Relaxed crystal structures

AlSb (Pbam), relaxed in r2SCAN+rVV10:
{"group": "Pbam", "cell": {"a": 7.234, "b": 15.103, "c": 4.358}, "sites": [["Al", "4g", 0.1623, 0.0916, 0], ["Sb", "4g", 0.7908, 0.0847, 0], ["Al", "4h", 0.6644, 0.1648, 0.5], ["Sb", "4h", 0.2954, 0.17, 0.5]]}

Al9Sb5Te6 (Pmm2), relaxed in r2SCAN+rVV10:
{"group": "Pmm2", "cell": {"a": 4.276, "b": 12.822, "c": 11.996}, "sites": [["Al", "2g", 0, 0.3356, 0], ["Te", "2h", 0.5, 0.3193, 0.1329], ["Al", "1d", 0.5, 0.5, 0.2444], ["Sb", "1b", 0, 0.5, 0.3737], ["Te", "2g", 0, 0.158, 0.3577], ["Al", "1a", 0, 0, 0.4921], ["Al", "2g", 0, 0.3157, 0.4876], ["Sb", "1c", 0.5, 0, 0.6282], ["Sb", "2h", 0.5, 0.3296, 0.6196], ["Al", "2h", 0.5, 0.1678, 0.754], ["Al", "1d", 0.5, 0.5, 0.7408], ["Te", "2g", 0, 0.1559, 0.8925], ["Sb", "1b", 0, 0.5, 0.8709]]}

Al9Sb7Te3 (Imm2), relaxed in r2SCAN+rVV10:
{"group": "Imm2", "cell": {"a": 4.319, "b": 12.948, "c": 42.339}, "sites": [["Al", "4d", 0, 0.3361, 0], ["Te", "4d", 0, 0.181, 0.5367], ["Al", "2a", 0, 0, 0.5683], ["Sb", "2b", 0, 0.5, 0.104], ["Te", "4d", 0, 0.1608, 0.0986], ["Al", "2a", 0, 0, 0.1357], ["Al", "4d", 0, 0.3163, 0.1363], ["Sb", "2b", 0, 0.5, 0.6732], ["Sb", "4d", 0, 0.169, 0.6732], ["Al", "4d", 0, 0.3353, 0.7098], ["Al", "2a", 0, 0, 0.7085], ["Sb", "4d", 0, 0.1669, 0.247], ["Sb", "2b", 0, 0.5, 0.2457], ["Al", "2a", 0, 0, 0.2831], ["Al", "4d", 0, 0.3349, 0.2826], ["Sb", "2b", 0, 0.5, 0.8202], ["Sb", "4d", 0, 0.164, 0.8198], ["Al", "4d", 0, 0.3311, 0.8555], ["Al", "2a", 0, 0, 0.8572], ["Sb", "4d", 0, 0.1685, 0.3924], ["Sb", "2b", 0, 0.5, 0.3949], ["Al", "4d", 0, 0.3303, 0.4302], ["Al", "2a", 0, 0, 0.4274], ["Te", "4d", 0, 0.1578, 0.9685], ["Sb", "2b", 0, 0.5, 0.9634]]}

Al9Sb7Te3 (Cm), no spin, relaxed in r2SCAN+rVV10:
{"group": "Cm", "cell": {"a": 22.486, "b": 4.312, "c": 24.637, "beta": 95.68}, "sites": [["Al", "2a", 0.6667, 0, 0], ["Al", "2a", 0.762, 0, 0.8728], ["Al", "2a", 0.0927, 0, 0.867], ["Al", "2a", 0.2317, 0, 0.1497], ["Al", "2a", 0.5638, 0, 0.1505], ["Al", "2a", 0.897, 0, 0.1545], ["Al", "2a", 0.4695, 0, 0.2974], ["Al", "2a", 0.8016, 0, 0.2974], ["Al", "2a", 0.136, 0, 0.2954], ["Al", "2a", 0.707, 0, 0.4421], ["Al", "2a", 0.0407, 0, 0.4421], ["Al", "2a", 0.3742, 0, 0.4427], ["Al", "2a", 0.9455, 0, 0.5895], ["Al", "2a", 0.2792, 0, 0.5878], ["Al", "2a", 0.6118, 0, 0.5865], ["Al", "2a", 0.185, 0, 0.7291], ["Al", "2a", 0.5175, 0, 0.7317], ["Al", "2a", 0.8487, 0, 0.7393], ["Te", "2a", 0.7742, 0, 0.979], ["Te", "2a", 0.0952, 0, 0.9754], ["Te", "2a", 0.8687, 0, 0.8434], ["Te", "2a", 0.5236, 0, 0.841], ["Te", "2a", 0.0009, 0, 0.1086], ["Te", "2a", 0.3398, 0, 0.1086], ["Sb", "2a", 0.2004, 0, 0.8363], ["Sb", "2a", 0.6712, 0, 0.1104], ["Sb", "2a", 0.2432, 0, 0.2582], ["Sb", "2a", 0.9092, 0, 0.2615], ["Sb", "2a", 0.5755, 0, 0.2584], ["Sb", "2a", 0.481, 0, 0.4052], ["Sb", "2a", 0.1474, 0, 0.4039], ["Sb", "2a", 0.8142, 0, 0.4055], ["Sb", "2a", 0.7192, 0, 0.5502], ["Sb", "2a", 0.3863, 0, 0.5509], ["Sb", "2a", 0.0518, 0, 0.5502], ["Sb", "2a", 0.9555, 0, 0.6984], ["Sb", "2a", 0.6239, 0, 0.6943], ["Sb", "2a", 0.2928, 0, 0.6955]]}

Al9Sb7Te3 (Cm), relaxed in r2SCAN+rVV10:
{"group": "Cm", "cell": {"a": 22.488, "b": 4.312, "c": 24.633, "beta": 95.69}, "sites": [["Al", "2a", 0.6667, 0, 0], ["Al", "2a", 0.7619, 0, 0.8728], ["Al", "2a", 0.0927, 0, 0.8669], ["Al", "2a", 0.2316, 0, 0.1496], ["Al", "2a", 0.5637, 0, 0.1504], ["Al", "2a", 0.8969, 0, 0.1544], ["Al", "2a", 0.4695, 0, 0.2973], ["Al", "2a", 0.8016, 0, 0.2973], ["Al", "2a", 0.136, 0, 0.2953], ["Al", "2a", 0.707, 0, 0.442], ["Al", "2a", 0.0407, 0, 0.442], ["Al", "2a", 0.3742, 0, 0.4427], ["Al", "2a", 0.9455, 0, 0.5894], ["Al", "2a", 0.2792, 0, 0.5877], ["Al", "2a", 0.6118, 0, 0.5864], ["Al", "2a", 0.1849, 0, 0.729], ["Al", "2a", 0.5175, 0, 0.7317], ["Al", "2a", 0.8487, 0, 0.7393], ["Te", "2a", 0.7742, 0, 0.979], ["Te", "2a", 0.0952, 0, 0.9753], ["Te", "2a", 0.8687, 0, 0.8434], ["Te", "2a", 0.5236, 0, 0.8409], ["Te", "2a", 0.0008, 0, 0.1085], ["Te", "2a", 0.3397, 0, 0.1084], ["Sb", "2a", 0.2003, 0, 0.8363], ["Sb", "2a", 0.6711, 0, 0.1104], ["Sb", "2a", 0.2432, 0, 0.2581], ["Sb", "2a", 0.9092, 0, 0.2614], ["Sb", "2a", 0.5755, 0, 0.2583], ["Sb", "2a", 0.481, 0, 0.4051], ["Sb", "2a", 0.1474, 0, 0.4039], ["Sb", "2a", 0.8142, 0, 0.4054], ["Sb", "2a", 0.7192, 0, 0.5501], ["Sb", "2a", 0.3863, 0, 0.5509], ["Sb", "2a", 0.0517, 0, 0.5501], ["Sb", "2a", 0.9554, 0, 0.6984], ["Sb", "2a", 0.6238, 0, 0.6943], ["Sb", "2a", 0.2927, 0, 0.6955]]}

Al6Sb4Te3 (Imm2), relaxed in r2SCAN+rVV10:
{"group": "Imm2", "cell": {"a": 4.299, "b": 12.879, "c": 30.153}, "sites": [["Al", "4d", 0, 0.3351, 0], ["Te", "4d", 0, 0.1815, 0.5523], ["Al", "2a", 0, 0, 0.5962], ["Sb", "2b", 0, 0.5, 0.147], ["Te", "4d", 0, 0.1617, 0.1418], ["Al", "2a", 0, 0, 0.1934], ["Al", "4d", 0, 0.3189, 0.1939], ["Sb", "2b", 0, 0.5, 0.7462], ["Sb", "4d", 0, 0.1661, 0.7462], ["Al", "4d", 0, 0.3333, 0.7966], ["Al", "2a", 0, 0, 0.7979], ["Sb", "4d", 0, 0.1683, 0.3489], ["Sb", "2b", 0, 0.5, 0.3515], ["Al", "4d", 0, 0.3306, 0.4015], ["Al", "2a", 0, 0, 0.3981], ["Te", "4d", 0, 0.1564, 0.956], ["Sb", "2b", 0, 0.5, 0.9492]]}

Al6Sb4Te3 (Imm2), relaxed in r2SCAN+rVV10:
{"group": "Imm2", "cell": {"a": 4.294, "b": 30.025, "c": 6.131}, "sites": [["Te", "2a", 0, 0, 0.24], ["Al", "4d", 0, 0.0676, 0.4939], ["Te", "4d", 0, 0.434, 0.2599], ["Al", "4d", 0, 0.3589, 0.486], ["Sb", "4d", 0, 0.1399, 0.2404], ["Al", "4d", 0, 0.2133, 0.4837], ["Sb", "4d", 0, 0.2864, 0.2375]]}

Al6Sb4Te3 (R3), relaxed in r2SCAN+rVV10:
{"group": "R3", "cell": {"a": 11.366, "c": 10.477}, "sites": [["Al", "9b", 0.4266, 0.1387, 0.0028], ["Al", "9b", 0.5569, 0.8418, 0], ["Sb", "3a", 0, 0, 0.217], ["Te", "9b", 0.4378, 0.152, 0.2564], ["Sb", "9b", 0.5757, 0.8623, 0.2547]]}

Al6Sb4Te3 (Cc), relaxed in r2SCAN+rVV10:
{"group": "Cc", "cell": {"a": 7.457, "b": 30.114, "c": 7.431, "beta": 109.1}, "sites": [["Al", "4a", 0.0193, 0.1039, 0.0019], ["Al", "4a", 0.0132, 0.2508, -0.0031], ["Al", "4a", 0, 0.3954, 0], ["Al", "4a", -0.0246, 0.5356, 0.0013], ["Al", "4a", 0.0115, 0.6775, -0.0035], ["Al", "4a", 0.0134, 0.8235, -0.0028], ["Te", "4a", 0.1142, 0.9669, 0.3637], ["Te", "4a", 0.1229, 0.1006, 0.383], ["Te", "4a", 0.1385, 0.5332, 0.3822], ["Sb", "4a", 0.1366, 0.2494, 0.3743], ["Sb", "4a", 0.137, 0.3961, 0.3804], ["Sb", "4a", 0.1355, 0.6757, 0.3744], ["Sb", "4a", 0.1353, 0.8224, 0.375]]}
